Relaxed structures from a DFT study of CH3C(CH2)CH3 adsorbed on Mo(110)

They can include metastable forms and reference structures, such as a clean host or a free molecule. Learned potentials proposed many of the starting structures, and made any amorphous part.

A slab (C4H8Mo64), relaxed in rev-vdW-DF2 with the first 32 atoms held:
76
Lattice="10.9074 0 0 -3.6358 10.2836 0 0 0 25" pbc="T T F"
Mo 0 0 6
Mo 2.727 0 6
Mo 5.454 0 6
Mo 8.181 0 6
Mo -0.909 2.571 6
Mo 1.818 2.571 6
Mo 4.545 2.571 6
Mo 7.272 2.571 6
Mo -1.818 5.142 6
Mo 0.909 5.142 6
Mo 3.636 5.142 6
Mo 6.363 5.142 6
Mo -2.727 7.713 6
Mo 0 7.713 6
Mo 2.727 7.713 6
Mo 5.454 7.713 6
Mo 0.909 1.285 8.226
Mo 3.636 1.285 8.226
Mo 6.363 1.285 8.226
Mo 9.089 1.285 8.226
Mo 0 3.856 8.226
Mo 2.727 3.856 8.226
Mo 5.454 3.856 8.226
Mo 8.181 3.856 8.226
Mo -0.909 6.427 8.226
Mo 1.818 6.427 8.226
Mo 4.545 6.427 8.226
Mo 7.272 6.427 8.226
Mo -1.818 8.998 8.226
Mo 0.909 8.998 8.226
Mo 3.636 8.998 8.226
Mo 6.363 8.998 8.226
Mo 5.468 0.017 10.437
Mo 9.085 5.123 10.447
Mo -0.001 0.002 10.456
Mo -0.907 2.574 10.465
Mo 1.819 2.57 10.459
Mo 4.542 2.567 10.463
Mo 7.273 2.572 10.471
Mo 0.908 5.144 10.474
Mo 3.633 5.145 10.457
Mo 6.365 5.144 10.465
Mo -2.719 7.709 10.471
Mo -0.006 7.707 10.456
Mo 2.713 7.725 10.48
Mo 5.454 7.715 10.454
Mo -0.898 10.271 10.477
Mo 4.544 10.281 10.465
Mo 0.904 1.291 12.608
Mo 3.638 1.282 12.594
Mo 6.36 1.275 12.594
Mo 9.095 1.291 12.599
Mo 2.731 3.85 12.604
Mo 0.002 3.859 12.607
Mo 5.457 3.851 12.595
Mo 8.188 3.859 12.603
Mo -0.882 6.434 12.615
Mo 1.9 6.38 12.63
Mo 4.564 6.427 12.604
Mo 7.255 6.431 12.588
Mo -1.873 9.041 12.627
Mo 3.65 9.003 12.598
Mo 6.365 8.997 12.606
Mo 0.9 8.949 12.706
C -0.557 8.091 14.318
H -0.792 7.003 14.603
H -1.418 8.708 14.726
H 1.586 6.451 14.852
C 0.762 8.514 14.877
H 3.736 0.255 15.379
C 1.592 7.392 15.465
H 2.639 7.689 15.615
C 0.745 9.738 15.778
H 1.757 10.153 15.899
H 1.181 7.062 16.443
H 0.363 9.472 16.785

A slab (C4H8Mo64), relaxed in rev-vdW-DF2 with the first 32 atoms held:
76
Lattice="10.9074 0 0 -3.6358 10.2836 0 0 0 25" pbc="T T F"
Mo 0 0 6
Mo 2.727 0 6
Mo 5.454 0 6
Mo 8.181 0 6
Mo -0.909 2.571 6
Mo 1.818 2.571 6
Mo 4.545 2.571 6
Mo 7.272 2.571 6
Mo -1.818 5.142 6
Mo 0.909 5.142 6
Mo 3.636 5.142 6
Mo 6.363 5.142 6
Mo -2.727 7.713 6
Mo 0 7.713 6
Mo 2.727 7.713 6
Mo 5.454 7.713 6
Mo 0.909 1.285 8.226
Mo 3.636 1.285 8.226
Mo 6.363 1.285 8.226
Mo 9.089 1.285 8.226
Mo 0 3.856 8.226
Mo 2.727 3.856 8.226
Mo 5.454 3.856 8.226
Mo 8.181 3.856 8.226
Mo -0.909 6.427 8.226
Mo 1.818 6.427 8.226
Mo 4.545 6.427 8.226
Mo 7.272 6.427 8.226
Mo -1.818 8.998 8.226
Mo 0.909 8.998 8.226
Mo 3.636 8.998 8.226
Mo 6.363 8.998 8.226
Mo 2.739 0.019 10.437
Mo 6.346 5.131 10.447
Mo -0.907 2.572 10.454
Mo 1.815 2.57 10.465
Mo 4.545 2.572 10.471
Mo 7.273 2.574 10.465
Mo 0.911 5.142 10.456
Mo 3.638 5.145 10.465
Mo 9.084 5.148 10.471
Mo -0.016 7.719 10.477
Mo 2.726 7.714 10.459
Mo 5.456 7.713 10.474
Mo 8.177 7.706 10.456
Mo -3.62 10.275 10.48
Mo 1.815 10.28 10.464
Mo 4.549 10.282 10.457
Mo 0.908 1.3 12.598
Mo 3.627 1.278 12.594
Mo 6.357 1.286 12.596
Mo 9.082 1.303 12.604
Mo 8.189 3.841 12.588
Mo -0.002 3.858 12.606
Mo 2.73 3.863 12.599
Mo 5.453 3.864 12.603
Mo -0.851 6.39 12.627
Mo 1.824 6.425 12.608
Mo 4.546 6.43 12.607
Mo 7.268 6.455 12.615
Mo 0.904 8.999 12.594
Mo 3.628 9 12.604
Mo 6.29 9.059 12.63
Mo -1.861 8.972 12.707
C -2.185 7.311 14.318
H 7.774 6.727 14.603
H -1.318 6.705 14.727
C -2.226 8.696 14.88
H 6.463 8.782 14.854
H -0.097 8.74 15.385
C 7.347 9.104 15.467
H 7.276 10.191 15.616
C -1.066 9.086 15.782
H -1.009 10.178 15.901
H 7.172 8.607 16.445
H -1.194 8.64 16.79

A slab (C4H8Mo64), relaxed in rev-vdW-DF2 with the first 32 atoms held:
76
Lattice="10.9074 0 0 -3.6358 10.2836 0 0 0 25" pbc="T T F"
Mo 0 0 6
Mo 2.727 0 6
Mo 5.454 0 6
Mo 8.181 0 6
Mo -0.909 2.571 6
Mo 1.818 2.571 6
Mo 4.545 2.571 6
Mo 7.272 2.571 6
Mo -1.818 5.142 6
Mo 0.909 5.142 6
Mo 3.636 5.142 6
Mo 6.363 5.142 6
Mo -2.727 7.713 6
Mo 0 7.713 6
Mo 2.727 7.713 6
Mo 5.454 7.713 6
Mo 0.909 1.285 8.226
Mo 3.636 1.285 8.226
Mo 6.363 1.285 8.226
Mo 9.089 1.285 8.226
Mo 0 3.856 8.226
Mo 2.727 3.856 8.226
Mo 5.454 3.856 8.226
Mo 8.181 3.856 8.226
Mo -0.909 6.427 8.226
Mo 1.818 6.427 8.226
Mo 4.545 6.427 8.226
Mo 7.272 6.427 8.226
Mo -1.818 8.998 8.226
Mo 0.909 8.998 8.226
Mo 3.636 8.998 8.226
Mo 6.363 8.998 8.226
Mo 2.726 0.007 10.462
Mo 5.454 0.006 10.462
Mo 10.903 0.004 10.467
Mo -0.893 2.573 10.454
Mo 1.831 2.574 10.453
Mo 4.546 2.57 10.459
Mo 7.277 2.568 10.466
Mo 0.909 5.143 10.47
Mo 3.637 5.142 10.47
Mo 6.364 5.141 10.459
Mo 9.084 5.14 10.462
Mo -0.001 7.714 10.462
Mo 2.726 7.712 10.47
Mo 5.456 7.7 10.454
Mo 8.174 7.712 10.462
Mo 4.548 10.269 10.454
Mo 0.91 1.247 12.635
Mo 3.624 1.277 12.608
Mo 6.335 1.296 12.606
Mo 2.729 3.845 12.602
Mo -0.002 3.87 12.576
Mo 5.447 3.862 12.598
Mo 8.162 3.881 12.605
Mo -0.906 6.434 12.607
Mo 1.823 6.425 12.603
Mo 4.557 6.43 12.603
Mo 7.275 6.443 12.608
Mo -1.763 8.96 12.593
Mo 0.904 8.994 12.607
Mo 3.624 8.997 12.576
Mo 6.398 9.012 12.637
Mo 9.049 1.317 12.656
C 10.23 0.485 14.378
H 0.342 0.873 14.693
H 6.557 9.678 14.693
C 9.103 1.289 14.913
H -0.563 3.072 15.187
H 4.192 9.817 15.197
C 8.019 0.523 15.649
C 9.474 2.568 15.643
H 7.066 1.079 15.662
H 8.636 3.284 15.658
H 8.315 0.356 16.705
H 9.733 2.346 16.699

A slab (C4H8Mo64), relaxed in rev-vdW-DF2 with the first 32 atoms held:
76
Lattice="10.9074 0 0 -3.6358 10.2836 0 0 0 25" pbc="T T F"
Mo 0 0 6
Mo 2.727 0 6
Mo 5.454 0 6
Mo 8.181 0 6
Mo -0.909 2.571 6
Mo 1.818 2.571 6
Mo 4.545 2.571 6
Mo 7.272 2.571 6
Mo -1.818 5.142 6
Mo 0.909 5.142 6
Mo 3.636 5.142 6
Mo 6.363 5.142 6
Mo -2.727 7.713 6
Mo 0 7.713 6
Mo 2.727 7.713 6
Mo 5.454 7.713 6
Mo 0.909 1.285 8.226
Mo 3.636 1.285 8.226
Mo 6.363 1.285 8.226
Mo 9.089 1.285 8.226
Mo 0 3.856 8.226
Mo 2.727 3.856 8.226
Mo 5.454 3.856 8.226
Mo 8.181 3.856 8.226
Mo -0.909 6.427 8.226
Mo 1.818 6.427 8.226
Mo 4.545 6.427 8.226
Mo 7.272 6.427 8.226
Mo -1.818 8.998 8.226
Mo 0.909 8.998 8.226
Mo 3.636 8.998 8.226
Mo 6.363 8.998 8.226
Mo 8.195 0.017 10.437
Mo 0.905 5.123 10.447
Mo 2.726 0.002 10.456
Mo -0.907 2.572 10.471
Mo 1.82 2.574 10.465
Mo 4.546 2.57 10.459
Mo 7.269 2.567 10.464
Mo -1.816 5.144 10.465
Mo 3.635 5.144 10.474
Mo 6.36 5.145 10.457
Mo -2.727 7.715 10.454
Mo 0.007 7.709 10.471
Mo 2.721 7.707 10.456
Mo 5.44 7.725 10.48
Mo 1.829 10.271 10.477
Mo 7.271 10.281 10.464
Mo 0.914 1.29 12.599
Mo 3.631 1.291 12.608
Mo 6.365 1.282 12.594
Mo 9.087 1.275 12.594
Mo 5.457 3.85 12.604
Mo 0.007 3.859 12.603
Mo 2.729 3.859 12.607
Mo 8.184 3.851 12.596
Mo -0.926 6.43 12.588
Mo 1.846 6.434 12.616
Mo 4.627 6.38 12.629
Mo 7.291 6.427 12.604
Mo -1.816 8.997 12.606
Mo 0.853 9.041 12.626
Mo 6.376 9.003 12.598
Mo 3.626 8.95 12.708
C 2.167 8.093 14.317
H 1.937 7.003 14.605
H 1.302 8.706 14.722
H 4.316 6.467 14.864
C 3.482 8.524 14.881
H 6.434 0.259 15.377
C 4.317 7.409 15.475
H 5.363 7.711 15.624
C 3.453 9.751 15.778
H 4.461 10.177 15.897
H 3.907 7.081 16.453
H 3.076 9.483 16.786

A slab (C4H8Mo64), relaxed in rev-vdW-DF2 with the first 32 atoms held:
76
Lattice="10.9074 0 0 -3.6358 10.2836 0 0 0 25" pbc="T T F"
Mo 0 0 6
Mo 2.727 0 6
Mo 5.454 0 6
Mo 8.181 0 6
Mo -0.909 2.571 6
Mo 1.818 2.571 6
Mo 4.545 2.571 6
Mo 7.272 2.571 6
Mo -1.818 5.142 6
Mo 0.909 5.142 6
Mo 3.636 5.142 6
Mo 6.363 5.142 6
Mo -2.727 7.713 6
Mo 0 7.713 6
Mo 2.727 7.713 6
Mo 5.454 7.713 6
Mo 0.909 1.285 8.226
Mo 3.636 1.285 8.226
Mo 6.363 1.285 8.226
Mo 9.089 1.285 8.226
Mo 0 3.856 8.226
Mo 2.727 3.856 8.226
Mo 5.454 3.856 8.226
Mo 8.181 3.856 8.226
Mo -0.909 6.427 8.226
Mo 1.818 6.427 8.226
Mo 4.545 6.427 8.226
Mo 7.272 6.427 8.226
Mo -1.818 8.998 8.226
Mo 0.909 8.998 8.226
Mo 3.636 8.998 8.226
Mo 6.363 8.998 8.226
Mo 3.639 5.138 10.447
Mo 0.005 -0.001 10.451
Mo 8.183 0.013 10.459
Mo -0.902 2.571 10.471
Mo 1.82 2.572 10.457
Mo 4.558 2.565 10.463
Mo 7.27 2.575 10.461
Mo 0.913 5.142 10.475
Mo 6.362 5.145 10.461
Mo 9.089 5.139 10.468
Mo -0.013 7.713 10.457
Mo 2.722 7.702 10.461
Mo 5.436 7.726 10.476
Mo 8.177 7.713 10.457
Mo -0.91 10.28 10.455
Mo 1.841 10.271 10.485
Mo 0.92 1.283 12.607
Mo 3.599 1.292 12.568
Mo 9.133 1.297 12.57
Mo 0 3.862 12.61
Mo 2.739 3.85 12.61
Mo 5.45 3.877 12.575
Mo 8.182 3.868 12.602
Mo -0.927 6.43 12.599
Mo 1.851 6.383 12.577
Mo 4.554 6.422 12.589
Mo 7.281 6.415 12.609
Mo -1.824 8.999 12.608
Mo 0.872 9.015 12.613
Mo 6.388 8.996 12.58
Mo 6.392 1.246 12.703
Mo 3.597 9.009 12.745
H 5.486 1.628 14.478
C 2.237 8.878 14.572
H 1.145 9.149 14.714
C 3.145 10.027 14.789
C 6.157 1.056 15.226
H 2.443 7.968 15.154
H 4.875 8.779 15.314
H 8.771 0.242 15.55
H 6.908 1.767 15.591
C 4.388 9.72 15.62
H 5.403 0.883 16.016
H 4.098 9.604 16.684
